Relaxed surfaces of CaHf4N6 (C2/m)

Miller indices refer to the conventional cell with roughly a = 17.3 Å, b = 3.2 Å, c = 5.5 Å, beta = 108.7°. A slab's termination, or an adsorbate's site, needn't be the most stable one. Unless it was free, the lattice is the bulk crystal's, which may come from another functional.

A (100) slab (4 Ca, 16 Hf and 24 N atoms), relaxed in r2SCAN:
44
Lattice="5.5794 0 0 0 6.4929 0 0 0 31.6758" pbc="T T F"
Ca 0.056 0 7.822
N 3.879 0 9.296
N 0.959 1.543 9.252
N 0.959 4.95 9.252
N 3.794 3.246 9.353
Hf 1.905 3.246 10.108
Hf 1.979 0 10.299
Hf 4.697 1.666 10.29
Hf 4.697 4.827 10.29
N 2.837 1.616 11.633
N 2.837 4.877 11.633
N 0.098 3.246 11.681
N 0.121 0 11.751
Hf 3.813 0 13.048
Hf 3.783 3.246 13.035
Hf 0.969 1.617 13.155
Hf 0.969 4.876 13.155
N 4.659 1.632 14.008
N 4.659 4.861 14.008
N 1.989 0 14.133
N 1.986 3.246 14.116
Ca 2.945 1.624 15.838
Ca 2.945 4.869 15.838
N 3.9 0 17.543
N 3.903 3.246 17.56
N 1.23 1.632 17.667
N 1.23 4.861 17.667
Hf 4.92 1.617 18.52
Hf 4.92 4.876 18.52
Hf 2.076 0 18.628
Hf 2.106 3.246 18.641
N 0.188 0 19.924
N 3.052 1.616 20.042
N 0.211 3.246 19.995
N 3.052 4.877 20.042
Hf 3.91 0 21.377
Hf 1.192 1.666 21.386
Hf 1.192 4.827 21.386
Hf 3.984 3.246 21.568
N 2.095 3.246 22.323
N 2.01 0 22.38
N 4.93 1.543 22.424
N 4.93 4.95 22.424
Ca 0.253 0 23.854

A (100) slab (2 Ca, 8 Hf and 12 N atoms), relaxed in r2SCAN with the first 8 atoms held:
22
Lattice="3.2465 0 0 0 5.5794 0 0 0 29.9635" pbc="T T F"
N 0 2.022 12.294
N 1.623 4.934 12.413
Ca 0 0.31 14.126
N 1.623 1.265 15.838
N 0 4.176 15.957
Hf 0 2.284 16.81
Hf 1.623 5.036 16.921
N 1.623 3.137 18.24
N 1.623 1.154 7.682
N 0 3.944 7.672
Hf 0 2.076 8.45
Hf 1.623 4.864 8.485
N 0 0.203 9.99
N 1.623 3.049 10.049
Hf 1.623 1.165 11.268
Hf 0 3.913 11.401
N 0 0.418 18.373
Hf 0 4.108 19.62
Hf 1.623 1.275 19.756
N 1.623 4.955 20.645
N 0 2.311 20.785
Ca 1.623 3.31 22.335
